Relaxed structures: Fm-3m TiC(100) on P-3m1 ZrTe2(0001)

15 cells of TiC(100) on 10 of ZrTe2(0001), with [01-3] along [1-100]; the film is strained by +1.0% and −2.8% in the plane and +0.7% along its normal. The learned potential PET-MAD placed the film on the substrate, for up to three pairs of terminations. DFT then relaxed up to 6 Å on each side of the interface, with the rest of the substrate held and the rest of the film rigid, and the same atoms of each slab alone.

The interface (90 C, 40 Te, 90 Ti and 20 Zr atoms), relaxed in r2SCAN+rVV10:
240
Lattice="0 6.9083 0 -19.9426 0 0 0 0 38.4" pbc="T T F"
Te -17.955 1.147 7.096
Te -13.966 1.147 7.096
Te -9.978 1.147 7.096
Te -5.989 1.147 7.096
Te -2.001 1.147 7.096
Te -15.96 4.601 7.096
Te -11.972 4.601 7.096
Te -7.983 4.601 7.096
Te -3.995 4.601 7.096
Te -0.006 4.601 7.096
Zr -17.962 3.439 8.865
Zr -13.973 3.439 8.865
Zr -9.985 3.439 8.865
Zr -5.996 3.439 8.865
Zr -2.007 3.439 8.865
Zr -15.967 6.893 8.865
Zr -11.979 6.893 8.865
Zr -7.99 6.893 8.865
Zr -4.002 6.893 8.865
Zr -0.013 6.893 8.865
Te -15.966 2.299 10.627
Te -11.977 2.299 10.627
Te -7.989 2.299 10.627
Te -4 2.299 10.627
Te -0.012 2.299 10.627
Te -17.96 5.753 10.627
Te -13.972 5.753 10.627
Te -9.983 5.753 10.627
Te -5.995 5.753 10.627
Te -2.006 5.753 10.627
Te -2.002 1.112 13.809
Te -17.961 1.178 13.785
Te -13.982 1.189 13.796
Te -10.001 1.188 13.843
Te -19.939 4.598 13.794
Te -15.995 4.627 13.778
Te -3.99 4.589 13.84
Te -11.977 4.67 13.825
Te -5.969 1.154 13.866
Te -7.985 4.609 13.861
Zr -15.977 0.025 15.529
Zr -14 3.5 15.524
Zr -7.997 0.01 15.58
Zr -12.014 0.053 15.602
Zr -5.969 3.432 15.635
Zr -1.966 3.412 15.55
Zr -17.954 3.459 15.581
Zr -10.005 3.491 15.603
Zr -19.924 6.886 15.552
Zr -3.958 6.866 15.628
Te -19.918 2.25 17.333
Te -15.969 2.315 17.348
Te -12.041 2.37 17.341
Te -5.985 5.739 17.339
Te -17.925 5.777 17.342
Te -14.036 5.761 17.338
Te -8.026 2.288 17.366
Te -3.923 2.281 17.366
Te -1.934 5.686 17.365
Te -10.028 5.812 17.372
C -15.333 0.289 20.431
C -2.064 0.324 20.448
C -18.006 1.677 20.428
C -13.996 3.048 20.437
C -16.668 4.438 20.427
C -19.348 5.829 20.441
C -12.657 5.808 20.448
C -8.678 0.285 20.469
Ti -13.335 0.978 20.539
Ti -0.06 1.006 20.515
C -11.328 1.651 20.461
C -4.727 1.671 20.478
Ti -16.002 2.363 20.476
Ti -9.342 2.361 20.544
Ti -2.729 2.373 20.529
C -7.353 3.071 20.484
C -0.737 3.082 20.45
Ti -12.007 3.727 20.532
Ti -18.672 3.754 20.529
C -10.007 4.41 20.464
C -3.397 4.451 20.455
Ti -14.663 5.134 20.496
Ti -1.396 5.146 20.502
C -6.04 5.827 20.493
Ti -17.343 6.504 20.495
Ti -10.672 6.494 20.519
Ti -6.702 0.984 20.571
Ti -5.374 3.755 20.565
Ti -8.024 5.127 20.574
Ti -4.051 6.518 20.561
Ti -15.344 0.292 22.633
C -13.346 0.98 22.617
C -6.7 0.987 22.648
C -0.052 0.992 22.613
Ti -17.995 1.677 22.634
C -16.005 2.365 22.608
C -9.356 2.36 22.637
C -2.712 2.374 22.627
Ti -14.016 3.055 22.639
Ti -0.719 3.065 22.648
C -12.017 3.741 22.623
C -18.664 3.751 22.61
C -5.368 3.75 22.644
Ti -16.666 4.438 22.632
C -14.675 5.127 22.609
C -8.03 5.128 22.645
C -1.383 5.139 22.62
Ti -19.331 5.827 22.639
Ti -12.681 5.813 22.647
C -17.336 6.512 22.606
C -10.685 6.503 22.63
C -4.038 6.515 22.637
Ti -8.697 0.291 22.668
Ti -2.043 0.3 22.651
Ti -11.35 1.668 22.658
Ti -4.703 1.68 22.673
Ti -7.364 3.056 22.677
Ti -10.026 4.434 22.663
Ti -3.371 4.444 22.659
Ti -6.033 5.822 22.684
C -15.342 0.293 24.789
C -8.695 0.292 24.807
C -2.043 0.299 24.797
Ti -13.351 0.983 24.806
Ti -6.7 0.985 24.818
Ti -0.047 0.988 24.804
C -17.999 1.677 24.789
C -11.355 1.672 24.797
C -4.702 1.678 24.805
Ti -16.006 2.366 24.798
Ti -9.361 2.365 24.815
Ti -2.706 2.369 24.811
C -14.013 3.056 24.792
C -7.365 3.058 24.807
C -0.714 3.062 24.793
Ti -12.022 3.745 24.808
Ti -5.366 3.749 24.817
Ti -18.662 3.75 24.803
C -16.67 4.439 24.788
C -10.025 4.436 24.802
C -3.372 4.442 24.802
Ti -14.678 5.129 24.801
Ti -8.032 5.129 24.819
Ti -1.377 5.133 24.805
C -19.327 5.823 24.79
C -12.684 5.818 24.794
C -6.033 5.822 24.806
Ti -17.335 6.512 24.8
Ti -10.691 6.509 24.81
Ti -4.035 6.514 24.816
Ti -15.341 0.295 26.971
Ti -8.693 0.295 26.971
Ti -2.046 0.295 26.971
C -13.346 0.984 26.98
C -6.699 0.984 26.98
C -0.051 0.984 26.98
Ti -18 1.677 26.971
Ti -11.352 1.677 26.971
Ti -4.705 1.677 26.971
C -16.005 2.365 26.98
C -9.358 2.365 26.98
C -2.71 2.365 26.98
Ti -14.011 3.059 26.971
Ti -7.364 3.059 26.971
Ti -0.716 3.059 26.971
C -18.664 3.747 26.98
C -12.017 3.747 26.98
C -5.369 3.747 26.98
Ti -16.67 4.44 26.971
Ti -10.023 4.44 26.971
Ti -3.375 4.44 26.971
C -14.676 5.129 26.98
C -8.028 5.129 26.98
C -1.381 5.129 26.98
Ti -19.329 5.822 26.971
Ti -12.682 5.822 26.971
Ti -6.034 5.822 26.971
C -17.335 6.51 26.98
C -10.687 6.51 26.98
C -4.04 6.51 26.98
C -15.342 0.294 29.143
C -8.694 0.294 29.143
C -2.047 0.294 29.143
Ti -13.347 0.986 29.125
Ti -6.7 0.986 29.125
Ti -0.052 0.986 29.125
C -18.001 1.675 29.143
C -11.353 1.675 29.143
C -4.706 1.675 29.143
Ti -16.006 2.368 29.125
Ti -9.359 2.368 29.125
Ti -2.711 2.368 29.125
C -14.012 3.057 29.143
C -7.365 3.057 29.143
C -0.717 3.057 29.143
Ti -18.665 3.75 29.125
Ti -12.018 3.75 29.125
Ti -5.37 3.75 29.125
C -16.671 4.439 29.143
C -10.024 4.439 29.143
C -3.376 4.439 29.143
Ti -14.677 5.131 29.125
Ti -8.029 5.131 29.125
Ti -1.382 5.131 29.125
C -19.33 5.821 29.143
C -12.683 5.821 29.143
C -6.035 5.821 29.143
Ti -17.336 6.513 29.125
Ti -10.688 6.513 29.125
Ti -4.041 6.513 29.125
Ti -15.341 0.295 31.225
Ti -8.694 0.295 31.225
Ti -2.046 0.295 31.225
Ti -18 1.677 31.225
Ti -11.353 1.677 31.225
Ti -4.705 1.677 31.225
Ti -14.012 3.059 31.225
Ti -7.365 3.059 31.225
Ti -0.717 3.059 31.225
Ti -16.671 4.44 31.225
Ti -10.023 4.44 31.225
Ti -3.376 4.44 31.225
Ti -19.33 5.822 31.225
Ti -12.682 5.822 31.225
Ti -6.035 5.822 31.225
C -13.347 0.986 31.329
C -6.699 0.986 31.329
C -0.052 0.986 31.329
C -16.006 2.368 31.329
C -9.358 2.368 31.329
C -2.711 2.368 31.329
C -18.665 3.749 31.329
C -12.017 3.749 31.329
C -5.37 3.749 31.329
C -14.676 5.131 31.329
C -8.029 5.131 31.329
C -1.381 5.131 31.329
C -17.335 6.513 31.329
C -10.688 6.513 31.329
C -4.04 6.513 31.329

The strained slab of Fm-3m TiC(100) alone (90 C and 90 Ti atoms), relaxed in r2SCAN+rVV10:
180
Lattice="0 6.9083 0 -19.9426 0 0 0 0 24" pbc="T T F"
C -15.34 0.295 6.552
C -8.693 0.295 6.552
C -2.045 0.295 6.552
C -17.999 1.677 6.552
C -11.352 1.677 6.552
C -4.704 1.677 6.552
C -14.011 3.059 6.552
C -7.363 3.059 6.552
C -0.716 3.059 6.552
C -16.67 4.44 6.552
C -10.023 4.44 6.552
C -3.375 4.44 6.552
C -19.329 5.822 6.552
C -12.681 5.822 6.552
C -6.034 5.822 6.552
Ti -13.346 0.986 6.653
Ti -6.699 0.986 6.653
Ti -0.051 0.986 6.653
Ti -16.005 2.368 6.653
Ti -9.358 2.368 6.653
Ti -2.71 2.368 6.653
Ti -18.664 3.75 6.653
Ti -12.017 3.75 6.653
Ti -5.369 3.75 6.653
Ti -14.676 5.131 6.653
Ti -8.028 5.131 6.653
Ti -1.381 5.131 6.653
Ti -17.335 6.513 6.653
Ti -10.687 6.513 6.653
Ti -4.04 6.513 6.653
C -13.346 0.986 8.738
C -6.698 0.986 8.738
C -0.051 0.986 8.738
C -16.005 2.368 8.738
C -9.357 2.368 8.738
C -2.71 2.368 8.738
C -18.664 3.749 8.738
C -12.017 3.749 8.738
C -5.369 3.749 8.738
C -14.676 5.131 8.738
C -8.028 5.131 8.738
C -1.381 5.131 8.738
C -17.335 6.513 8.738
C -10.687 6.513 8.738
C -4.04 6.513 8.738
Ti -15.34 0.295 8.768
Ti -8.693 0.295 8.768
Ti -2.045 0.295 8.768
Ti -17.999 1.677 8.768
Ti -11.352 1.677 8.768
Ti -4.704 1.677 8.768
Ti -14.011 3.058 8.768
Ti -7.363 3.059 8.768
Ti -0.716 3.058 8.768
Ti -16.67 4.44 8.768
Ti -10.022 4.44 8.768
Ti -3.375 4.44 8.768
Ti -19.329 5.822 8.768
Ti -12.681 5.822 8.768
Ti -6.034 5.822 8.768
C -15.34 0.295 10.906
C -8.693 0.295 10.906
C -2.045 0.295 10.906
Ti -13.346 0.986 10.923
Ti -6.698 0.986 10.923
Ti -0.051 0.986 10.923
C -17.999 1.676 10.906
C -11.352 1.676 10.906
C -4.704 1.676 10.906
Ti -16.005 2.367 10.923
Ti -9.357 2.367 10.923
Ti -2.71 2.367 10.923
C -14.011 3.058 10.906
C -7.363 3.058 10.906
C -0.716 3.058 10.906
Ti -18.664 3.749 10.923
Ti -12.016 3.749 10.923
Ti -5.369 3.749 10.923
C -16.67 4.44 10.906
C -10.022 4.44 10.906
C -3.375 4.44 10.906
Ti -14.675 5.13 10.923
Ti -8.028 5.131 10.923
Ti -1.381 5.13 10.923
C -19.329 5.821 10.906
C -12.681 5.821 10.906
C -6.034 5.821 10.906
Ti -17.334 6.512 10.923
Ti -10.687 6.512 10.923
Ti -4.04 6.512 10.923
Ti -15.34 0.295 13.082
Ti -8.693 0.295 13.082
Ti -2.045 0.295 13.082
C -13.346 0.984 13.091
C -6.698 0.984 13.091
C -0.051 0.984 13.091
Ti -17.999 1.677 13.082
Ti -11.352 1.677 13.082
Ti -4.704 1.677 13.082
C -16.005 2.366 13.091
C -9.357 2.366 13.091
C -2.71 2.366 13.091
Ti -14.011 3.059 13.082
Ti -7.363 3.059 13.082
Ti -0.716 3.059 13.082
C -18.664 3.747 13.091
C -12.016 3.747 13.091
C -5.369 3.747 13.091
Ti -16.67 4.441 13.082
Ti -10.022 4.441 13.082
Ti -3.374 4.441 13.082
C -14.675 5.129 13.091
C -8.028 5.129 13.091
C -1.38 5.129 13.091
Ti -19.329 5.822 13.082
Ti -12.681 5.822 13.082
Ti -6.034 5.822 13.082
C -17.334 6.511 13.091
C -10.687 6.511 13.091
C -4.039 6.511 13.091
Ti -13.347 0.986 15.236
Ti -6.699 0.986 15.236
Ti -0.052 0.986 15.236
Ti -16.006 2.368 15.236
Ti -9.358 2.368 15.236
Ti -2.711 2.368 15.236
Ti -18.665 3.75 15.236
Ti -12.017 3.75 15.236
Ti -5.37 3.75 15.236
Ti -14.676 5.131 15.236
Ti -8.029 5.131 15.236
Ti -1.381 5.131 15.236
Ti -17.335 6.513 15.236
Ti -10.688 6.513 15.236
Ti -4.04 6.513 15.236
C -15.341 0.294 15.255
C -8.694 0.294 15.255
C -2.046 0.294 15.255
C -18 1.676 15.255
C -11.353 1.676 15.255
C -4.705 1.676 15.255
C -14.012 3.057 15.255
C -7.364 3.057 15.255
C -0.717 3.057 15.255
C -16.671 4.439 15.255
C -10.023 4.439 15.255
C -3.376 4.439 15.255
C -19.33 5.821 15.255
C -12.682 5.821 15.255
C -6.035 5.821 15.255
Ti -15.341 0.295 17.336
Ti -8.693 0.295 17.336
Ti -2.046 0.295 17.336
Ti -18 1.677 17.336
Ti -11.352 1.677 17.336
Ti -4.705 1.677 17.336
Ti -14.011 3.059 17.336
Ti -7.364 3.059 17.336
Ti -0.716 3.059 17.336
Ti -16.67 4.44 17.336
Ti -10.023 4.44 17.336
Ti -3.375 4.44 17.336
Ti -19.329 5.822 17.336
Ti -12.682 5.822 17.336
Ti -6.034 5.822 17.336
C -13.346 0.986 17.44
C -6.699 0.986 17.44
C -0.051 0.986 17.44
C -16.005 2.368 17.44
C -9.358 2.368 17.44
C -2.71 2.368 17.44
C -18.664 3.749 17.44
C -12.017 3.749 17.44
C -5.369 3.749 17.44
C -14.676 5.131 17.44
C -8.028 5.131 17.44
C -1.381 5.131 17.44
C -17.335 6.513 17.44
C -10.687 6.513 17.44
C -4.04 6.513 17.44
